Relaxed point defects in GeSbTe2Se (Cmc21)

Each is one defect in a periodic cell, named by the atoms that it adds and removes. Nearby atoms may have rearranged, and its site needn't be the most stable one. Unless it was free, the lattice is the bulk crystal's, which may come from another functional.

One Ge vacancy (Ge11Sb12Se12Te24), relaxed in r2SCAN+rVV10:
59
Lattice="0 0 12.051 6.211 -11.6921 0 24.8442 -23.3842 0" pbc="T T T"
Se 24.844 -26.161 0.437
Sb 26.95 -28.088 0.519
Te 14.474 -18.732 0.545
Te 18.633 -18.696 0.534
Sb 12.422 -16.418 0.518
Sb 16.527 -16.396 0.519
Se 10.37 -14.46 0.456
Se 14.474 -14.46 0.456
Te 4.159 -7.04 0.545
Te 22.764 -23.626 2.497
Te 8.291 -11.934 2.497
Te 12.422 -11.95 2.605
Ge 24.844 -25.53 2.827
Ge 10.351 -13.846 2.863
Ge 14.493 -13.846 2.863
Te 26.91 -28.076 3.535
Sb 14.475 -18.766 3.546
Te 12.422 -16.361 3.529
Te 16.567 -16.384 3.535
Sb 4.159 -7.074 3.546
Se 16.536 -20.656 3.573
Se 20.73 -20.656 3.573
Sb 18.633 -18.676 3.559
Se 6.211 -8.969 3.654
Te 18.633 -23.112 5.662
Te 22.811 -23.016 5.888
Te 8.245 -11.324 5.888
Ge 16.588 -21.173 6.025
Ge 20.678 -21.173 6.025
Ge 6.211 -9.311 6.194
Sb 12.422 -16.36 6.55
Se 10.356 -14.419 6.522
Se 14.489 -14.419 6.522
Sb 26.903 -28.009 6.561
Se 24.844 -26.1 6.558
Te 14.518 -18.673 6.553
Te 18.633 -18.666 6.562
Sb 16.575 -16.317 6.561
Te 4.115 -6.981 6.553
Te 12.422 -11.96 8.644
Te 22.768 -23.68 8.698
Te 8.288 -11.988 8.698
Ge 24.844 -25.634 9.026
Ge 10.373 -13.874 8.961
Ge 14.471 -13.874 8.961
Se 6.211 -9.036 9.4
Te 26.935 -28.106 9.552
Se 16.534 -20.691 9.561
Se 20.732 -20.691 9.561
Sb 14.382 -18.915 9.56
Sb 18.633 -18.656 9.584
Te 12.422 -16.425 9.554
Te 16.543 -16.414 9.552
Sb 4.251 -7.223 9.56
Te 18.633 -23.138 11.663
Te 22.893 -22.897 11.836
Te 8.163 -11.205 11.836
Ge 16.571 -21.244 11.997
Ge 20.696 -21.244 11.997
